Relaxed structures: Fm-3m ScS(100) on P63/mcm Nb5N6(10-10)

4 cells of ScS(100) on 1 of Nb5N6(10-10), with [001] along [1-210]; the film is strained by −0.1% and −0.2% in the plane and +0.3% along its normal. The learned potential PET-MAD placed the film on the substrate, for up to three pairs of terminations. DFT then relaxed up to 6 Å on each side of the interface, with the rest of the substrate held and the rest of the film rigid, and the same atoms of each slab alone.

The interface (36 N, 30 Nb, 20 S and 20 Sc atoms), relaxed in r2SCAN+rVV10:
106
Lattice="5.1997 0 0 0 10.3869 0 0 0 38.4" pbc="T T F"
N 0.76 1.29 6.784
Nb 4.505 2.599 6.803
N 0.76 3.904 6.784
N 4.444 6.483 6.788
Nb 0.694 7.793 6.807
N 4.44 9.1 6.788
Nb 5.198 0.007 8.033
Nb 0.002 5.193 8.033
N 3.504 1.284 8.178
Nb 1.766 2.598 8.151
N 3.503 3.911 8.179
N 1.696 6.478 8.183
Nb 3.435 7.793 8.152
N 1.696 9.105 8.182
N 0.927 1.284 9.642
N 0.924 3.911 9.642
N 4.273 6.478 9.641
N 4.274 9.103 9.643
Nb 2.6 0 9.729
Nb 4.384 2.596 9.724
Nb 2.604 5.19 9.726
Nb 0.816 7.791 9.725
N 3.448 1.268 11.178
Nb 1.713 2.598 11.196
N 3.452 3.927 11.179
N 1.754 6.463 11.177
Nb 3.488 7.791 11.197
N 1.747 9.121 11.179
Nb 4.356 2.597 12.643
Nb 0.843 7.79 12.643
Nb 2.6 0 12.684
N 0.885 1.266 12.715
N 0.885 3.927 12.715
Nb 2.6 5.193 12.684
N 4.315 6.46 12.715
N 4.315 9.12 12.715
N 3.485 1.259 14.146
N 3.485 3.934 14.146
N 1.715 6.453 14.146
N 1.714 9.128 14.146
Nb 0 -0.001 14.218
Nb 1.75 2.597 14.223
Nb 0 5.194 14.217
Nb 3.45 7.79 14.224
N 0.822 1.264 15.699
Nb 4.285 2.597 15.651
N 0.821 3.929 15.699
N 4.378 6.458 15.699
Nb 0.916 7.79 15.651
N 4.379 9.123 15.699
Nb 0.004 -0.001 17.248
N 3.478 1.288 17.163
Nb 1.768 2.597 17.198
N 3.476 3.906 17.161
Nb 5.198 5.193 17.248
N 1.722 6.481 17.162
Nb 3.432 7.791 17.199
N 1.725 9.099 17.16
Nb 2.6 0.002 18.584
Nb 4.424 2.598 18.61
Nb 2.6 5.195 18.584
Nb 0.776 7.792 18.61
N 0.918 1.232 18.817
N 0.92 3.964 18.816
N 4.282 6.425 18.816
N 4.281 9.158 18.816
Sc 2.014 2.598 20.253
Sc 3.186 7.791 20.253
Sc 0 0.001 20.411
Sc 0 5.195 20.411
S 2.6 0.002 21.179
S 4.795 2.599 21.227
S 2.6 5.196 21.179
S 0.405 7.792 21.227
S 0 0.003 23.74
S 0.001 5.196 23.74
Sc 2.6 0.003 23.753
S 2.531 2.6 23.784
Sc 5.125 2.6 23.773
Sc 2.6 5.196 23.753
Sc 0.076 7.793 23.773
S 2.669 7.793 23.784
Sc 0 0.003 26.383
S 2.6 0.003 26.383
S 0 2.6 26.383
Sc 2.6 2.6 26.383
Sc 0 5.196 26.383
S 2.6 5.196 26.383
S 0 7.793 26.383
Sc 2.6 7.793 26.383
S 2.597 2.594 28.927
S 5.197 5.19 28.927
S 2.597 7.787 28.927
S 5.197 10.384 28.927
Sc 5.198 2.594 29.01
Sc 2.599 5.191 29.01
Sc 5.198 7.787 29.01
Sc 2.599 10.384 29.01
Sc 5.196 -0.001 31.389
Sc 2.596 2.596 31.389
Sc 5.196 5.193 31.389
Sc 2.596 7.79 31.389
S 5.196 2.595 31.697
S 2.597 5.192 31.697
S 5.196 7.789 31.697
S 2.597 10.386 31.697

The slab of P63/mcm Nb5N6(10-10) alone (36 N and 30 Nb atoms), relaxed in r2SCAN+rVV10:
66
Lattice="5.1997 0 0 0 10.3869 0 0 0 25.6" pbc="T T F"
N 0.76 1.29 6.841
N 0.76 3.904 6.841
N 4.444 6.483 6.845
N 4.44 9.1 6.845
Nb 4.505 2.599 6.86
Nb 0.694 7.793 6.864
Nb 5.198 0.007 8.09
Nb 0.002 5.193 8.089
N 3.504 1.284 8.235
Nb 1.766 2.598 8.208
N 3.503 3.911 8.235
N 1.696 6.478 8.24
Nb 3.435 7.793 8.208
N 1.696 9.105 8.239
N 0.927 1.284 9.699
N 0.924 3.911 9.698
N 4.273 6.478 9.698
N 4.274 9.103 9.7
Nb 2.6 0 9.785
Nb 4.384 2.596 9.781
Nb 2.604 5.19 9.783
Nb 0.816 7.791 9.781
N 3.448 1.268 11.235
N 3.452 3.927 11.236
N 1.754 6.463 11.234
N 1.747 9.121 11.236
Nb 1.713 2.598 11.253
Nb 3.488 7.791 11.254
Nb 2.6 0 12.741
Nb 4.356 2.597 12.7
Nb 2.6 5.193 12.741
Nb 0.843 7.79 12.7
N 0.885 1.266 12.772
N 0.885 3.927 12.772
N 4.315 6.46 12.772
N 4.315 9.12 12.772
N 3.491 1.259 14.209
N 3.49 3.934 14.209
N 1.709 6.453 14.209
N 1.709 9.127 14.209
Nb 0 -0.001 14.268
Nb 1.762 2.597 14.283
Nb 0 5.193 14.268
Nb 3.438 7.79 14.284
N 0.847 1.266 15.746
Nb 4.306 2.597 15.712
N 0.847 3.928 15.746
N 4.353 6.459 15.746
Nb 0.894 7.79 15.713
N 4.353 9.122 15.746
Nb 0 0 17.298
N 3.479 1.27 17.258
Nb 1.808 2.598 17.254
N 3.479 3.925 17.258
Nb 0 5.193 17.298
N 1.721 6.464 17.258
Nb 3.391 7.792 17.254
N 1.722 9.118 17.258
Nb 2.601 0.002 18.596
Nb 4.642 2.599 18.649
Nb 2.599 5.195 18.596
Nb 0.558 7.791 18.649
N 0.961 1.22 18.795
N 0.961 3.977 18.799
N 4.239 6.413 18.796
N 4.239 9.17 18.799

The strained slab of Fm-3m ScS(100) alone (20 S and 20 Sc atoms), relaxed in r2SCAN+rVV10:
40
Lattice="5.1997 0 0 0 10.3869 0 0 0 24" pbc="T T F"
S 2.6 0.005 6.638
S 0.001 2.602 6.638
S 2.6 5.199 6.638
S 0.001 7.796 6.638
Sc 0.001 0.006 6.989
Sc 2.6 2.602 6.989
Sc 0.001 5.199 6.989
Sc 2.6 7.796 6.989
Sc 2.601 0.005 9.333
Sc 0.002 2.602 9.333
Sc 2.601 5.199 9.333
Sc 0.002 7.795 9.333
S 0.002 0.005 9.461
S 2.602 2.602 9.461
S 0.002 5.199 9.461
S 2.602 7.795 9.461
Sc 0.003 0.008 12.003
S 2.602 0.008 12.003
S 0.003 2.605 12.003
Sc 2.602 2.605 12.003
Sc 0.003 5.202 12.003
S 2.602 5.202 12.003
S 0.003 7.799 12.003
Sc 2.602 7.799 12.003
S 0 0.003 14.546
S 2.6 2.599 14.546
S 0 5.196 14.546
S 2.6 7.793 14.546
Sc 2.601 0.003 14.63
Sc 0.001 2.6 14.63
Sc 2.601 5.196 14.63
Sc 0.001 7.793 14.63
Sc 5.199 0.005 17.008
Sc 2.599 2.602 17.008
Sc 5.199 5.198 17.008
Sc 2.599 7.795 17.008
S 2.599 0.004 17.317
S 5.199 2.601 17.317
S 2.599 5.198 17.317
S 5.199 7.795 17.317

The interface (36 N, 30 Nb, 20 S and 20 Sc atoms), relaxed in r2SCAN+rVV10:
106
Lattice="5.1997 0 0 0 10.3869 0 0 0 38.4" pbc="T T F"
N 3.552 1.208 6.815
N 3.554 3.986 6.81
N 1.65 6.404 6.819
N 1.646 9.18 6.814
Nb 2.039 2.602 6.907
Nb 3.159 7.792 6.909
Nb 0 0.002 7.038
Nb 0.004 5.19 7.031
Nb 2.605 0.001 8.31
N 0.895 1.274 8.27
Nb 4.375 2.6 8.346
N 0.89 3.923 8.278
Nb 2.605 5.187 8.306
N 4.308 6.465 8.268
Nb 0.823 7.791 8.347
N 4.31 9.114 8.276
N 3.434 1.273 9.846
N 3.439 3.922 9.846
N 1.768 6.467 9.847
N 1.762 9.115 9.847
Nb 1.708 2.598 9.857
Nb 3.493 7.79 9.86
Nb 4.362 2.596 11.296
Nb 2.597 5.191 11.33
Nb 0.837 7.79 11.297
Nb 2.599 10.384 11.329
N 0.891 1.272 11.364
N 0.888 3.922 11.362
N 4.309 6.464 11.367
N 4.311 9.117 11.363
Nb 0 0 12.828
N 3.485 1.266 12.796
N 3.485 3.927 12.796
Nb 0 5.193 12.828
N 1.715 6.46 12.796
N 1.715 9.12 12.796
Nb 1.756 2.597 12.868
Nb 3.443 7.79 12.868
N 0.831 1.26 14.324
Nb 4.296 2.597 14.327
N 0.831 3.933 14.324
N 4.369 6.454 14.324
Nb 0.903 7.79 14.327
N 4.369 9.127 14.324
Nb 0 0.001 15.85
Nb 1.779 2.597 15.76
Nb 0 5.193 15.85
Nb 3.421 7.79 15.759
N 3.505 1.272 15.876
N 3.505 3.922 15.876
N 1.695 6.465 15.876
N 1.695 9.115 15.876
N 0.9 1.265 17.283
N 0.899 3.929 17.283
N 4.3 6.458 17.283
N 4.3 9.122 17.283
Nb 4.392 2.597 17.383
Nb 2.599 5.193 17.446
Nb 0.807 7.791 17.383
Nb 2.6 10.386 17.447
Nb 1.779 2.597 18.683
Nb 3.421 7.791 18.682
N 3.445 1.223 18.882
N 3.446 3.971 18.883
N 1.754 6.416 18.882
N 1.753 9.165 18.883
Sc 4.528 2.598 20.333
Sc 0.672 7.792 20.333
Sc 2.6 0.001 20.476
Sc 2.599 5.194 20.477
S 0 0.001 21.173
S 2.12 2.598 21.213
S 0 5.195 21.173
S 3.08 7.791 21.213
Sc 0 0.002 23.676
S 2.599 0.002 23.698
Sc 2.516 2.599 23.74
S 5.118 2.599 23.74
Sc 0 5.196 23.677
S 2.599 5.196 23.698
S 0.081 7.792 23.74
Sc 2.683 7.792 23.739
Sc 2.599 0.002 26.344
S 5.199 0.002 26.344
S 2.599 2.599 26.344
Sc 5.199 2.599 26.344
Sc 2.599 5.195 26.344
S 5.199 5.195 26.344
S 2.599 7.792 26.344
Sc 5.199 7.792 26.344
S 5.196 2.593 28.887
S 2.596 5.189 28.887
S 5.196 7.786 28.887
S 2.596 10.383 28.887
Sc 2.598 2.593 28.971
Sc 5.198 5.19 28.971
Sc 2.598 7.787 28.971
Sc 5.198 10.383 28.971
Sc 5.196 2.595 31.349
Sc 2.596 5.192 31.349
Sc 5.196 7.789 31.349
Sc 2.596 10.385 31.349
S 2.596 2.595 31.658
S 5.196 5.191 31.658
S 2.596 7.788 31.658
S 5.196 10.385 31.658

The slab of P63/mcm Nb5N6(10-10) alone (36 N and 30 Nb atoms), relaxed in r2SCAN+rVV10:
66
Lattice="5.1997 0 0 0 10.3869 0 0 0 25.6" pbc="T T F"
N 3.552 1.208 6.846
N 3.554 3.986 6.841
N 1.646 9.18 6.846
Nb 2.039 2.602 6.939
N 1.65 6.404 6.85
Nb 3.159 7.792 6.941
Nb 0 0.002 7.069
Nb 0.004 5.19 7.062
Nb 2.605 0.001 8.341
N 0.895 1.274 8.302
N 0.89 3.923 8.31
Nb 2.605 5.187 8.338
N 4.308 6.465 8.299
N 4.31 9.114 8.307
Nb 4.375 2.6 8.378
Nb 0.823 7.791 8.379
N 3.434 1.273 9.878
Nb 1.708 2.598 9.889
N 3.439 3.922 9.877
N 1.768 6.467 9.878
Nb 3.493 7.79 9.892
N 1.762 9.115 9.878
Nb 4.362 2.596 11.327
Nb 0.837 7.79 11.328
N 0.891 1.272 11.396
N 0.888 3.922 11.393
Nb 2.597 5.191 11.362
N 4.309 6.464 11.399
N 4.311 9.117 11.395
Nb 2.599 10.384 11.361
N 3.485 1.266 12.828
N 3.485 3.927 12.828
N 1.715 6.46 12.828
N 1.715 9.12 12.828
Nb 0 0 12.859
Nb 1.756 2.597 12.899
Nb 0 5.193 12.859
Nb 3.443 7.79 12.899
N 0.831 1.254 14.359
Nb 4.303 2.597 14.361
N 0.831 3.939 14.359
N 4.369 6.447 14.359
Nb 0.897 7.79 14.361
N 4.369 9.133 14.358
Nb 1.774 2.597 15.811
Nb 3.426 7.79 15.811
Nb 0.001 -0.001 15.928
N 3.513 1.285 15.885
N 3.513 3.909 15.885
Nb 0 5.194 15.928
N 1.688 6.478 15.884
N 1.688 9.102 15.884
N 0.887 1.253 17.343
N 0.887 3.941 17.343
N 4.313 6.446 17.343
N 4.313 9.135 17.344
Nb 4.384 2.597 17.401
Nb 0.816 7.791 17.399
Nb 2.599 0 17.507
Nb 2.599 5.194 17.507
N 3.376 1.304 18.749
Nb 1.868 2.597 18.729
N 3.376 3.89 18.749
N 1.824 6.497 18.749
Nb 3.331 7.791 18.729
N 1.823 9.084 18.749
